Relaxed surfaces of NBTi6O12 (P-6)

Miller indices refer to the conventional cell with roughly a = 8.9 Å, c = 3.0 Å. A slab's termination, or an adsorbate's site, needn't be the most stable one. Unless it was free, the lattice is the bulk crystal's, which may come from another functional.

A (10-10) slab (4 B, 4 N, 48 O and 24 Ti atoms), relaxed in r2SCAN with the first 40 atoms held:
80
Lattice="5.8997 0 0 0 9.1195 0 0 0 30.4955" pbc="T T F"
O 0 8.864 11.591
O 2.95 8.864 11.591
O 1.475 2.033 12.535
O 4.425 2.033 12.535
N 0 4.56 12.885
N 2.95 4.56 12.885
Ti 1.475 9.067 13.001
Ti 4.425 9.067 13.001
O 1.475 7.238 13.429
O 4.425 7.238 13.429
Ti 0 2.719 13.531
Ti 2.95 2.719 13.531
O 0 0.48 13.989
O 2.95 0.48 13.989
Ti 0 6.04 14.155
Ti 2.95 6.04 14.155
O 1.475 2.749 14.932
O 4.425 2.749 14.932
O 1.475 5.521 15.248
O 4.425 5.521 15.248
O 0 7.556 15.866
O 2.95 7.556 15.866
O 0 1.083 16.697
O 2.95 1.083 16.697
Ti 1.475 2.205 16.73
Ti 4.425 2.205 16.73
Ti 1.475 6.967 16.821
Ti 4.425 6.967 16.821
O 0 3.528 17.259
O 2.95 3.528 17.259
O 0 5.847 17.701
O 2.95 5.847 17.701
B 0 4.56 18.15
B 2.95 4.56 18.15
O 1.475 8.252 18.191
O 4.425 8.252 18.191
O 1.475 1.566 18.769
O 4.425 1.566 18.769
Ti 0 0.36 18.865
Ti 2.95 0.36 18.865
O 1.475 0.408 7.469
O 3.03 2.846 7.801
O 5.821 2.847 7.802
Ti 1.475 1.827 8.296
O 0.016 5.722 8.632
O 2.933 5.72 8.635
Ti 4.425 2.499 8.802
Ti 1.474 6.747 9.084
Ti 4.424 6.696 9.162
O 2.992 8.07 9.384
O 5.856 8.071 9.384
O 2.981 1.281 9.748
O 5.87 1.281 9.748
B 2.976 0.045 10.24
B 5.874 0.045 10.24
O 4.425 3.756 10.315
O 1.475 3.731 10.476
O 1.474 6.175 10.827
O 4.425 6.159 10.863
Ti 0.039 4.752 10.979
Ti 2.91 4.752 10.978
O 0.003 4.315 19.51
O 2.984 4.306 19.492
O 1.602 6.53 20.592
N 5.888 8.893 20.639
N 2.94 0.234 20.797
Ti 1.456 4.788 20.782
Ti 4.431 4.295 20.995
O 4.229 6.336 21.108
O 4.574 2.459 21.204
Ti 0.002 7.292 21.675
Ti 2.994 7.715 21.756
O 2.72 3.956 21.906
Ti 2.676 1.897 22.011
O 0.052 4.762 21.967
Ti 5.256 0.923 22.121
O 0.922 1.644 22.571
O 1.519 7.623 22.787
O 4.659 8.208 22.751
O 3.679 1.38 23.284

A (10-10) slab (2 B, 2 N, 24 O and 12 Ti atoms), relaxed in r2SCAN with the first 19 atoms held:
40
Lattice="2.9498 0 0 0 9.1195 0 0 0 29.8775" pbc="T T F"
O 1.475 2.033 11.917
N 0 4.56 12.267
Ti 1.475 9.067 12.383
O 1.475 7.238 12.811
Ti 0 2.719 12.913
O 0 0.48 13.371
Ti 0 6.04 13.537
O 1.475 2.749 14.314
O 1.475 5.521 14.63
O 0 7.556 15.248
O 0 1.083 16.079
Ti 1.475 2.205 16.112
Ti 1.475 6.967 16.203
O 0 3.528 16.641
O 0 5.847 17.083
B 0 4.56 17.532
O 1.475 8.252 17.573
Ti 0 0.36 18.247
O 1.475 1.566 18.151
O 0 2.959 7.283
O 0 5.836 7.812
Ti 1.475 2.547 8.282
Ti 1.475 6.739 8.436
O 0 8.167 8.64
O 0 1.334 9.088
B 0 0.062 9.582
O 1.475 3.747 9.647
O 1.475 6.2 10.164
Ti 0 4.856 10.448
O 0 8.896 10.907
O 0 4.287 18.854
O 1.475 6.493 19.78
N 0 0.041 20.118
Ti 1.475 4.62 20.28
O 1.475 2.787 20.76
Ti 0 7.164 21.036
O 0 5.099 21.353
Ti 0 1.53 21.477
O 1.475 7.481 22.075
O 1.475 1.115 22.484

A (11-20) slab (3 B, 3 N, 36 O and 18 Ti atoms), relaxed in r2SCAN with the first 32 atoms held:
60
Lattice="2.9498 0 0 0 15.7955 0 0 0 30.2924" pbc="T T F"
O 0 2.981 11.91
O 1.475 0.544 12.228
Ti 0 8.545 12.187
O 1.475 9.945 12.157
Ti 1.475 3.936 12.499
Ti 1.475 11.743 12.701
O 1.475 7.548 12.873
O 1.475 13.782 13.34
Ti 0 1.271 13.426
O 0 4.817 13.619
O 0 11.71 13.823
O 1.475 2.363 13.945
O 0 9.002 14.426
Ti 0 13.878 14.546
N 0 0 14.906
B 0 5.265 14.906
Ti 1.475 8.014 14.959
O 0 6.604 15.162
O 1.475 13.204 15.774
O 0 4.375 15.938
O 0 10.879 16.47
Ti 0 0.647 16.747
O 1.475 2.047 16.717
O 1.475 8.442 16.788
Ti 1.475 11.834 17.059
Ti 1.475 3.845 17.261
O 1.475 15.446 17.433
O 1.475 5.884 17.9
Ti 0 9.169 17.986
O 0 12.714 18.179
O 0 3.812 18.383
O 1.475 10.261 18.505
O 0 11.102 7.125
O 1.475 8.298 7.857
Ti 1.475 11.578 8.114
Ti 0 8.874 8.758
O 1.475 5.777 8.891
O 0 12.751 8.995
O 1.475 10.298 9.314
O 0 1.074 9.793
Ti 0 5.957 9.967
B 0 13.194 10.296
Ti 1.475 0.212 10.435
N 0 7.855 10.382
O 0 14.55 10.49
O 1.475 5.22 11.229
O 0 12.326 11.351
O 0 1.069 19.175
Ti 0 5.852 19.246
Ti 1.475 15.772 19.275
N 0 7.965 19.461
B 0 13.076 19.5
O 0 14.467 19.761
O 1.475 5.449 20.303
O 0 12.263 20.558
Ti 0 8.366 21.326
O 1.475 9.889 21.426
Ti 1.475 11.573 21.92
O 1.475 7.553 22.028
O 0 11.747 22.981

A (20-21) slab (5 B, 5 N, 60 O and 30 Ti atoms), relaxed in r2SCAN with the first 38 atoms held:
100
Lattice="9.1195 0 0 4.5598 9.858 0 0 0 26.9314" pbc="T T F"
Ti 10.96 4.778 11.29
O 12.392 9.53 11.422
O 4.08 4.411 11.564
Ti 7.639 4.278 11.663
B 4.56 9.171 11.69
O 11.646 6.459 11.875
Ti 2.354 1.333 12.022
Ti 6.713 1.26 12.077
Ti 8.759 8.598 12.118
Ti 4.612 6.086 12.154
O 6.441 5.743 12.41
O 4.815 8.098 12.492
O 6.123 2.908 12.687
O 5.428 0.162 12.896
O 3.476 2.242 13.184
O 7.554 9.557 13.242
O 10.93 4.539 13.309
N 9.12 7.061 13.266
O 1.032 1.791 13.52
O 8.159 4.286 13.498
Ti 10.96 6.543 13.653
O 7.832 1.437 13.785
O 4.08 6.177 13.927
Ti 7.639 6.043 14.026
B 9.12 1.078 14.054
O 11.646 8.224 14.238
Ti 6.713 3.025 14.44
Ti 2.354 3.098 14.385
Ti 4.199 0.505 14.481
Ti 4.612 7.851 14.517
O 6.441 7.508 14.773
O 0.255 0.005 14.855
O 6.123 4.673 15.05
O 5.428 1.928 15.26
O 3.476 4.007 15.547
O 2.994 1.465 15.605
N 9.12 8.827 15.629
O 10.93 6.304 15.673
O 10.668 5.607 7.043
Ti 11.629 6.974 7.235
O 4.206 6.651 7.788
O 10.796 8.119 8.31
O 7.917 9 8.33
O 8.362 6.281 8.362
N 9.248 3.236 8.538
O 7.763 0.721 8.572
O 1.653 1.067 8.553
O 3.883 3.039 8.768
Ti 9.577 5.01 8.789
B 4.76 7.114 8.988
Ti 2.054 2.695 9.075
O 5.051 8.402 9.192
Ti 7.718 2.407 9.336
Ti 8.783 7.799 9.262
O 2.275 4.882 9.429
Ti 6.627 9.476 9.596
Ti 11.429 9.474 9.736
O 6.468 3.882 9.823
Ti 4.666 4.261 9.823
O 4.872 6.184 9.988
O 6.081 1.152 10.293
O 10.01 8.471 10.607
O 3.335 0.624 10.688
O 7.562 7.942 10.659
N 9.151 5.05 10.786
O 1.861 2.828 10.908
O 8.181 2.452 11.096
O 0.979 0.131 11.248
O 8.243 6.017 15.767
Ti 10.84 8.203 15.934
O 7.877 3.006 16.006
O 10.151 3.523 16.001
O 4.129 7.816 16.272
B 9.101 2.778 16.513
Ti 7.408 7.591 16.507
Ti 4.261 2.516 16.907
Ti 2.242 4.736 16.872
Ti 6.904 4.726 16.909
Ti 4.497 9.478 17.036
O 11.544 9.631 17.024
O 6.504 9.255 17.069
O 9.322 1.705 17.37
O 6.341 6.403 17.361
O 5.634 3.577 17.472
O 2.961 3.531 17.934
N 4.538 0.996 18.146
O 10.88 6.258 18.074
O 8.355 4.552 18.151
O 8.323 7.941 18.305
Ti 7.61 9.77 18.487
Ti 6.291 0.296 18.71
O 4.376 9.402 18.739
Ti 9.753 7.043 19.166
Ti 9.287 1.483 19.296
B 8.94 4.46 19.388
O 1.904 0.763 19.593
O 7.418 1.409 19.562
O 10.496 8.658 19.699
O 9.418 3.233 19.785
O 9.145 5.608 20.14

A (11-21) slab (5 B, 5 N, 60 O and 30 Ti atoms), relaxed in r2SCAN with the first 36 atoms held:
100
Lattice="9.5847 0 0 -3.4306 8.9498 0 0 0 27.2345" pbc="T T F"
Ti 0.171 7.196 11.385
Ti 6.658 2.53 11.495
N 1.816 2.641 11.454
B 7.062 5.624 11.454
O 0.447 0.034 11.589
O 5.837 6.206 11.593
O 4.674 3.243 11.842
O 7.305 4.405 12.015
O 0.78 5.304 12.171
O 1.693 7.723 12.303
Ti 0.407 1.733 12.454
Ti 5.226 7.805 12.721
Ti 2.381 5.705 13.127
O 3.992 1.232 13.164
O -0.633 7.581 13.232
O 6.605 2.395 13.343
O 8.549 0.444 13.67
Ti 4.475 3.124 13.735
O -0.279 3.208 13.676
O 4.003 6.782 13.715
N 2.724 3.961 13.931
B -1.615 6.944 13.931
Ti 1.079 8.516 13.862
Ti 7.566 3.85 13.972
O 1.355 1.354 14.065
O -2.84 7.526 14.07
O 5.582 4.563 14.319
O -1.372 5.725 14.492
O 1.688 6.625 14.647
O 6.031 0.093 14.78
Ti 1.315 3.054 14.931
Ti -0.021 0.176 15.198
O 4.9 2.552 15.641
Ti 3.289 7.025 15.604
O 0.275 8.901 15.709
O 7.513 3.716 15.819
O -0.203 4.603 7.452
Ti 3.377 4.87 7.718
O 4.991 4.113 7.754
O 4.5 0.231 8.033
O -1.023 7.507 8.279
Ti 0.473 3.18 8.432
B 6.119 4.148 8.627
O 6.929 5.196 8.634
O 3.528 6.306 8.556
N 0.875 1.262 8.722
O 2.172 3.97 8.689
Ti 2.771 0.31 8.818
O 7.438 0.792 8.815
Ti -0.848 5.798 8.831
Ti 5.679 1.211 9.053
O 5.7 7.631 9.262
O 3.696 2.016 9.438
O 6.265 3.083 9.459
Ti 9.06 0.447 9.784
O -0.172 3.93 9.87
O 0.791 6.313 9.854
Ti 4.526 6.684 10.225
O -0.342 8.861 10.639
Ti 1.566 4.468 10.755
O -1.519 6.29 10.821
O 5.645 1.057 10.874
Ti 3.54 1.832 11.239
O 8.355 1.894 11.215
O 3.123 5.409 11.207
O 4.107 8.065 11.207
O 0.64 4.47 16.107
Ti 5.442 4.479 16.124
O -0.106 1.651 16.229
O 4.846 8.134 16.18
Ti 5.386 0.908 16.29
O -1.967 8.586 16.267
N 3.889 5.444 16.414
B -0.689 8.201 16.39
Ti -1.055 5.122 16.516
O 2.111 2.583 16.632
O -0.399 6.979 16.976
O 6.582 5.693 17.084
O 6.924 1.389 17.225
O 2.649 7.667 17.295
Ti 1.17 1.205 17.642
Ti 1.242 3.976 17.976
O -0.714 4.708 18.203
Ti 4.486 8.503 18.186
Ti 3.192 5.917 18.255
O 2.663 0.12 18.373
O 4.696 1.287 18.382
O 9.547 0.026 18.45
O 3.016 4.153 18.551
B 3.897 0.298 18.927
Ti 6.38 2 18.861
O 0.789 2.507 18.867
Ti 6.369 5.691 18.931
O 1.327 5.831 18.858
Ti -0.192 6.893 18.91
N 4.723 6.685 18.999
O 6.194 3.859 19.143
O 7.194 0.694 19.654
O -1.797 6.57 19.698
O 0.839 8.252 19.76
